Relaxed surfaces of Mg4ZnSe5 (Cmc21)

Miller indices refer to the conventional cell with roughly a = 4.2 Å, b = 35.9 Å, c = 6.8 Å. A slab's termination, or an adsorbate's site, needn't be the most stable one. Unless it was free, the lattice is the bulk crystal's, which may come from another functional.

A (010) slab (8 Mg, 10 Se and 2 Zn atoms), relaxed in r2SCAN+rVV10 with the first 8 atoms held:
20
Lattice="4.1527 0 0 0 6.7498 0 0 0 30.0659" pbc="T T F"
Mg 0 3.396 12.093
Se 0 0.827 12.179
Zn 0 0.001 14.489
Se 0 4.291 14.492
Se 2.076 0.805 15.597
Mg 2.076 3.39 15.682
Mg 2.076 0 18.04
Se 2.076 4.188 18.112
Se 0 4.015 7.011
Mg 0 6.341 7.741
Mg 2.076 3.378 8.307
Se 2.076 0.776 8.527
Se 2.076 4.161 10.812
Mg 2.076 6.714 10.981
Se 0 0.78 19.308
Mg 0 3.34 19.309
Mg 0 0.02 21.805
Se 0 4.12 21.782
Zn 2.076 2.937 22.315
Se 2.076 0.746 23.063

A (150) slab (24 Mg, 30 Se and 6 Zn atoms), relaxed in r2SCAN+rVV10:
60
Lattice="6.7498 0 0 0 20.8277 0 0 0 22.8113" pbc="T T F"
Se 0.738 2.093 6.981
Se 0.739 6.328 7
Se 0.757 14.57 6.978
Se 0.92 18.726 6.997
Se 0.75 10.309 7.083
Mg 3.078 2.019 7.68
Mg 3.084 6.275 7.719
Mg 3.109 10.384 7.748
Mg 3.075 14.643 7.754
Zn 3.052 18.706 7.895
Mg 0.093 4.204 8.237
Mg 0.128 20.805 8.227
Zn 0.155 8.291 8.287
Mg 0.106 12.474 8.251
Mg 0.135 16.666 8.254
Se 4.239 4.137 8.421
Se 4.261 20.728 8.42
Se 4.364 8.316 8.452
Se 4.254 12.525 8.452
Se 4.271 16.733 8.564
Se 0.905 0.016 10.728
Se 0.903 4.237 10.729
Se 0.906 8.229 10.704
Se 0.91 12.486 10.736
Se 1.003 16.661 10.726
Mg 3.48 4.166 10.895
Mg 3.493 8.301 10.883
Mg 3.477 12.539 10.924
Zn 3.462 16.663 10.933
Mg 3.474 20.772 10.891
Mg 0.099 2.126 11.92
Zn 0.087 6.235 11.878
Mg 0.102 10.359 11.887
Mg 0.118 14.596 11.929
Mg 0.105 18.732 11.916
Se 4.28 2.054 12.084
Se 4.378 6.236 12.085
Se 4.285 10.412 12.075
Se 4.281 14.669 12.107
Se 4.278 18.661 12.083
Se 0.896 6.165 14.247
Se 0.886 2.169 14.392
Se 0.879 10.372 14.36
Se 0.989 14.581 14.36
Se 0.864 18.761 14.391
Zn 3.53 14.607 14.524
Mg 3.502 2.093 14.584
Mg 3.51 6.232 14.558
Mg 3.48 10.424 14.56
Mg 3.468 18.694 14.575
Zn 6.427 4.191 14.916
Mg 6.453 0.051 15.131
Mg 6.45 8.255 15.057
Mg 6.484 12.514 15.063
Mg 6.458 16.623 15.092
Se 4.125 12.589 15.729
Se 4.295 4.171 15.814
Se 4.132 8.327 15.833
Se 4.113 16.57 15.811
Se 4.113 20.804 15.83

A (010) slab (8 Mg, 10 Se and 2 Zn atoms), relaxed in r2SCAN+rVV10:
20
Lattice="4.1527 0 0 0 6.7498 0 0 0 30.0425" pbc="T T F"
Se 0 4.123 6.98
Mg 0 6.421 7.8
Mg 2.076 3.479 8.267
Se 2.076 0.881 8.547
Se 2.076 4.33 10.752
Zn 2.076 0.035 10.875
Se 0 0.859 11.956
Mg 0 3.454 11.96
Mg 0 0.041 14.397
Se 0 4.229 14.405
Se 2.076 0.854 15.638
Mg 2.076 3.416 15.646
Mg 2.076 0.079 18.083
Se 2.076 4.233 18.086
Zn 0 3.41 19.167
Se 0 0.955 19.29
Se 0 4.256 21.495
Mg 0 0.104 21.776
Mg 2.076 3.046 22.243
Se 2.076 0.748 23.063

A (100) slab (40 Mg, 50 Se and 10 Zn atoms), relaxed in r2SCAN+rVV10:
100
Lattice="6.7498 0 0 0 36.1114 0 0 0 22.6255" pbc="T T F"
Se 0.782 2.425 7.004
Se 4.328 4.969 7.031
Se 0.802 9.507 6.971
Se 0.798 16.742 6.969
Se 4.173 19.369 6.969
Se 4.177 26.605 6.971
Se 0.953 31.142 7.031
Se 4.157 33.687 7.004
Se 4.186 12.262 7.09
Se 0.811 23.849 7.09
Mg 3.185 2.819 7.542
Mg 3.188 17.149 7.504
Mg 6.563 18.962 7.504
Mg 6.56 33.293 7.542
Mg 3.153 10.044 7.551
Mg 6.568 11.714 7.562
Mg 3.194 24.397 7.562
Mg 6.528 26.067 7.551
Zn 6.525 4.443 7.713
Zn 3.151 31.669 7.713
Mg 0.072 1.259 9.149
Mg 0.096 8.399 9.146
Mg 0.099 15.645 9.144
Mg 3.474 20.466 9.144
Mg 3.47 27.712 9.146
Mg 3.447 34.852 9.149
Se 4.234 1.199 9.194
Mg 3.498 6.033 9.179
Se 4.258 8.485 9.216
Se 0.991 13.228 9.218
Zn 3.483 13.24 9.197
Se 4.255 15.592 9.21
Se 0.88 20.519 9.21
Zn 0.108 22.871 9.197
Se 4.366 22.883 9.218
Se 0.883 27.626 9.216
Mg 0.123 30.079 9.179
Se 0.859 34.912 9.194
Se 0.889 5.929 9.282
Se 4.264 30.183 9.282
Mg 3.456 2.413 11.313
Se 0.865 2.457 11.313
Zn 0.067 4.8 11.313
Se 4.344 4.833 11.313
Se 0.873 9.606 11.313
Mg 3.451 9.703 11.313
Mg 0.103 12.071 11.313
Se 4.256 12.16 11.313
Mg 3.444 16.807 11.313
Se 0.864 16.85 11.313
Mg 0.069 19.304 11.313
Se 4.239 19.261 11.313
Se 0.881 23.951 11.313
Mg 3.478 24.041 11.313
Mg 0.077 26.408 11.313
Se 4.247 26.505 11.313
Se 0.969 31.278 11.313
Zn 3.442 31.312 11.313
Mg 0.081 33.699 11.313
Se 4.24 33.654 11.313
Se 0.889 5.929 13.344
Se 4.264 30.183 13.344
Se 4.234 1.199 13.431
Mg 3.498 6.033 13.447
Se 4.258 8.485 13.409
Se 0.991 13.228 13.408
Zn 3.483 13.24 13.428
Se 4.255 15.592 13.416
Se 0.88 20.519 13.416
Zn 0.108 22.871 13.428
Se 4.366 22.883 13.408
Se 0.883 27.626 13.409
Mg 0.123 30.079 13.447
Se 0.859 34.912 13.431
Mg 0.072 1.259 13.476
Mg 0.096 8.399 13.48
Mg 0.099 15.645 13.481
Mg 3.474 20.466 13.481
Mg 3.47 27.712 13.48
Mg 3.447 34.852 13.476
Zn 6.525 4.443 14.912
Zn 3.151 31.669 14.912
Mg 3.185 2.819 15.083
Mg 3.153 10.044 15.075
Mg 6.568 11.714 15.064
Mg 3.188 17.149 15.122
Mg 6.563 18.962 15.122
Mg 3.194 24.397 15.064
Mg 6.528 26.067 15.075
Mg 6.56 33.293 15.083
Se 4.186 12.262 15.535
Se 0.811 23.849 15.535
Se 0.782 2.425 15.622
Se 4.328 4.969 15.594
Se 0.953 31.142 15.594
Se 4.157 33.687 15.622
Se 0.802 9.507 15.654
Se 0.798 16.742 15.657
Se 4.173 19.369 15.657
Se 4.177 26.605 15.654

A (110) slab (24 Mg, 30 Se and 6 Zn atoms), relaxed in r2SCAN+rVV10:
60
Lattice="6.7498 0 0 0 18.1747 0 0 0 26.1428" pbc="T T F"
Se 0.767 2.916 6.993
Se 4.327 5.429 7.323
Mg 3.151 3.253 7.616
Se 0.789 9.974 7.763
Zn 6.518 4.816 7.968
Se 4.168 12.676 8.237
Mg 3.13 10.42 8.455
Se 0.771 17.135 8.561
Mg 6.553 12.079 8.654
Mg 0.11 1.383 8.927
Se 4.244 1.446 9.05
Mg 3.133 17.354 9.195
Mg 3.483 6.266 9.555
Se 0.88 6.132 9.69
Mg 0.073 8.593 9.767
Se 4.242 8.689 9.936
Zn 3.449 13.389 10.436
Se 0.962 13.402 10.48
Mg 0.075 15.831 10.604
Se 4.242 15.715 10.758
Se 0.881 2.456 11.197
Mg 3.462 2.416 11.325
Se 4.359 4.805 11.505
Zn 0.077 4.753 11.588
Se 0.87 9.57 12.038
Mg 3.44 9.62 12.195
Mg 0.087 11.988 12.434
Se 4.246 12.068 12.4
Se 0.873 16.764 12.89
Mg 3.443 16.684 12.998
Mg 0.068 1.016 13.144
Se 4.248 0.937 13.253
Se 0.871 5.632 13.743
Mg 3.462 5.713 13.709
Mg 0.065 8.08 13.947
Se 4.245 8.13 14.105
Se 0.984 12.895 14.638
Zn 3.452 12.947 14.555
Mg 0.087 15.285 14.818
Se 4.256 15.245 14.946
Se 0.867 1.985 15.385
Mg 3.45 1.869 15.539
Zn 0.074 4.311 15.706
Se 4.337 4.298 15.663
Se 0.868 9.011 16.206
Mg 3.448 9.107 16.375
Se 4.255 11.568 16.452
Mg 0.108 11.434 16.588
Mg 6.508 0.347 16.947
Se 0.869 16.255 17.093
Mg 3.485 16.317 17.215
Mg 3.178 5.622 17.489
Se 4.146 0.565 17.582
Mg 6.505 7.28 17.688
Se 0.793 5.024 17.906
Zn 3.143 12.884 18.175
Se 4.164 7.727 18.38
Mg 6.525 14.447 18.527
Se 0.952 12.271 18.82
Se 4.142 14.784 19.149

A (1 15 0) slab (40 Mg, 50 Se and 10 Zn atoms), relaxed in r2SCAN+rVV10:
100
Lattice="6.7498 0 0 0 36.0007 0 0 0 22.8276" pbc="T T F"
Se 0.807 1.349 6.97
Se 4.176 5.947 6.971
Se 4.191 34.625 6.964
Se 0.795 8.69 7.097
Se 4.32 13.047 7.093
Se 0.787 15.546 7.134
Se 4.151 20.395 7.155
Se 0.789 23.049 7.175
Se 0.976 30.012 7.167
Se 4.181 27.379 7.35
Mg 3.181 0.838 7.473
Mg 6.55 35.145 7.531
Mg 6.511 6.486 7.622
Mg 3.172 8.137 7.582
Mg 3.204 15.202 7.634
Mg 6.539 20.828 7.656
Zn 6.531 13.502 7.782
Mg 3.155 22.586 7.772
Mg 6.597 27.883 7.783
Zn 3.161 29.456 7.86
Mg 0.102 2.459 9.144
Mg 3.477 4.846 9.147
Mg 3.481 33.533 9.141
Se 4.264 2.392 9.158
Zn 0.1 9.591 9.233
Mg 3.487 11.982 9.237
Mg 0.077 16.769 9.248
Se 0.883 4.917 9.273
Se 4.358 9.577 9.299
Se 0.881 11.955 9.301
Se 4.242 16.812 9.296
Se 0.86 19.232 9.311
Mg 3.45 19.261 9.312
Se 4.287 31.075 9.28
Mg 0.14 31.164 9.276
Se 0.894 33.622 9.251
Mg 0.102 24.038 9.405
Se 1.003 26.43 9.494
Zn 3.491 26.398 9.467
Se 4.254 24.032 9.556
Mg 3.479 1.189 11.27
Se 0.894 1.27 11.312
Zn 0.065 6.032 11.304
Se 4.341 5.994 11.311
Se 0.858 8.394 11.306
Se 4.264 34.735 11.314
Mg 3.456 8.406 11.376
Mg 0.069 13.18 11.404
Se 4.24 13.19 11.399
Se 0.865 15.625 11.429
Mg 3.444 15.636 11.424
Mg 0.094 34.822 11.368
Mg 0.081 20.409 11.452
Se 4.233 20.422 11.522
Se 0.966 22.821 11.517
Zn 3.44 22.783 11.523
Se 4.269 27.546 11.516
Mg 3.469 29.994 11.459
Se 0.889 30.081 11.513
Mg 0.104 27.626 11.558
Se 4.378 2.386 13.334
Se 0.879 4.783 13.271
Zn 0.116 2.418 13.361
Mg 3.477 4.777 13.423
Mg 0.076 9.554 13.515
Se 4.235 9.584 13.516
Se 0.867 12.003 13.531
Se 4.256 16.86 13.526
Se 0.983 19.238 13.528
Se 0.912 33.741 13.548
Mg 3.452 12.046 13.579
Mg 0.113 16.834 13.591
Zn 3.475 19.224 13.595
Se 4.258 23.899 13.554
Se 4.269 31.194 13.577
Mg 3.514 33.652 13.551
Mg 0.102 23.97 13.681
Se 0.889 26.424 13.67
Mg 3.477 26.357 13.684
Mg 0.106 31.283 13.687
Mg 3.222 0.932 15.045
Zn 3.156 15.313 15.046
Zn 6.535 35.36 14.968
Mg 6.53 6.23 15.055
Mg 3.164 7.987 15.172
Mg 6.579 13.613 15.193
Mg 6.547 20.679 15.246
Mg 3.137 22.329 15.206
Mg 3.175 29.671 15.296
Mg 6.556 27.977 15.355
Se 0.807 1.436 15.478
Se 4.164 5.766 15.653
Se 0.776 8.42 15.673
Se 4.161 13.269 15.693
Se 0.945 15.768 15.735
Se 4.169 20.125 15.73
Se 4.351 34.804 15.661
Se 0.801 22.868 15.856
Se 4.182 27.467 15.858
Se 0.816 30.191 15.863

A (170) slab (32 Mg, 40 Se and 8 Zn atoms), relaxed in r2SCAN+rVV10 with the first 28 atoms held:
80
Lattice="6.7498 0 0 0 23.1789 0 0 0 27.571" pbc="T T F"
Se 0.805 13.731 11.67
Mg 3.39 13.797 11.723
Se 4.193 7.419 11.92
Mg 0.003 7.496 11.982
Se 0.813 17.904 12.364
Mg 3.375 17.961 12.409
Zn 0.001 11.566 12.593
Se 4.291 11.569 12.595
Se 0.916 22.026 13.016
Zn 3.376 22.029 13.019
Mg 0 15.634 13.202
Se 4.188 15.691 13.248
Mg 3.377 2.92 13.63
Se 0.818 2.997 13.692
Mg 0.015 19.797 13.888
Se 4.18 19.864 13.941
Mg 3.396 7.096 14.326
Se 0.827 7.163 14.379
Se 4.202 0.649 14.467
Mg 0.021 0.716 14.52
Se 0.805 11.127 14.905
Mg 3.39 11.193 14.958
Se 4.193 4.815 15.155
Mg 0.003 4.892 15.216
Se 0.813 15.3 15.599
Mg 3.375 15.357 15.644
Zn 0.001 8.962 15.828
Se 4.291 8.965 15.83
Se 0.678 8.323 7.025
Mg 3.043 8.02 7.666
Se 0.664 12.467 7.681
Se 4.081 5.78 7.911
Mg 6.435 6.461 8.319
Mg 3.026 12.278 8.309
Se 0.662 16.355 8.385
Mg 0.023 10.208 8.619
Se 4.162 10.061 8.69
Se 0.664 20.563 8.943
Mg 3.038 16.325 8.97
Zn 0.096 14.179 9.293
Se 4.293 14.184 9.352
Se 0.847 1.476 9.607
Mg 3.013 20.521 9.603
Mg 0.046 18.293 9.908
Se 4.183 18.329 9.992
Mg 3.363 5.533 10.32
Zn 3.021 1.353 10.401
Se 0.782 5.592 10.446
Mg 0.086 22.418 10.564
Se 4.204 22.453 10.728
Mg 3.373 9.699 11.122
Se 0.796 9.777 11.088
Mg 0.041 3.237 11.228
Se 4.196 3.264 11.233
Se 0.916 19.432 16.24
Zn 3.399 19.562 16.305
Mg 6.737 13.036 16.409
Se 4.171 13.074 16.514
Se 0.813 0.373 16.949
Mg 3.433 0.306 16.956
Se 4.172 17.302 17.115
Mg 0.023 17.217 17.159
Mg 6.446 21.321 17.342
Mg 3.455 4.469 17.635
Se 0.826 4.564 17.635
Se 4.06 21.206 17.924
Mg 6.412 2.348 18.017
Se 0.821 8.554 18.117
Mg 3.457 8.571 18.276
Zn 6.36 6.489 18.426
Se 4.039 2.182 18.557
Se 0.791 12.704 18.849
Mg 3.405 12.668 18.97
Zn 3.076 16.346 19.068
Se 4.194 6.327 19.208
Mg 6.383 10.504 19.234
Se 0.854 17 19.539
Mg 6.459 14.809 19.794
Se 4.041 10.41 19.92
Se 4.057 14.674 20.416

A (130) slab (24 Mg, 30 Se and 6 Zn atoms), relaxed in r2SCAN+rVV10:
60
Lattice="6.7498 0 0 0 19.1 0 0 0 26.1567" pbc="T T F"
Se 0.771 7.583 7.092
Mg 3.142 7.942 7.729
Se 0.737 3.677 7.765
Se 4.155 10.214 7.838
Mg 6.496 9.508 8.277
Mg 3.093 3.794 8.448
Se 0.743 18.627 8.539
Zn 0.142 5.831 8.665
Se 4.348 5.954 8.771
Mg 3.092 18.685 9.211
Se 0.944 14.505 9.34
Mg 0.099 1.833 9.391
Se 4.239 1.813 9.536
Mg 3.433 10.582 10.234
Zn 3.091 14.645 10.219
Mg 0.139 16.783 10.161
Se 0.856 10.462 10.351
Se 4.27 16.748 10.352
Se 0.882 6.297 11.04
Mg 0.107 12.836 11.038
Mg 3.473 6.385 11.163
Se 4.261 12.82 11.255
Se 0.896 2.362 11.827
Se 4.26 8.72 11.845
Mg 0.082 8.588 11.931
Mg 3.474 2.297 11.96
Zn 0.085 4.562 12.575
Se 0.906 17.289 12.614
Se 4.37 4.565 12.713
Mg 3.478 17.251 12.776
Mg 0.103 0.495 13.381
Se 0.995 13.181 13.444
Se 4.281 0.457 13.542
Zn 3.46 13.184 13.582
Mg 3.457 9.157 14.225
Mg 0.099 15.449 14.197
Se 0.885 9.025 14.312
Se 4.271 15.384 14.33
Se 0.886 4.925 14.902
Mg 0.098 11.36 14.994
Mg 3.482 4.91 15.119
Se 4.257 11.449 15.116
Se 0.895 0.997 15.804
Se 4.23 7.284 15.806
Zn 6.466 3.101 15.938
Mg 0.058 7.163 15.922
Mg 3.514 0.963 15.996
Se 0.865 15.933 16.62
Se 4.319 3.241 16.817
Mg 3.474 15.913 16.766
Mg 6.467 18.16 16.946
Se 0.974 11.792 17.386
Zn 3.517 11.914 17.492
Se 4.118 18.219 17.617
Mg 6.468 13.952 17.709
Mg 3.121 8.238 17.879
Se 0.78 7.532 18.319
Mg 6.517 9.803 18.428
Se 4.112 14.069 18.392
Se 4.146 10.163 19.065
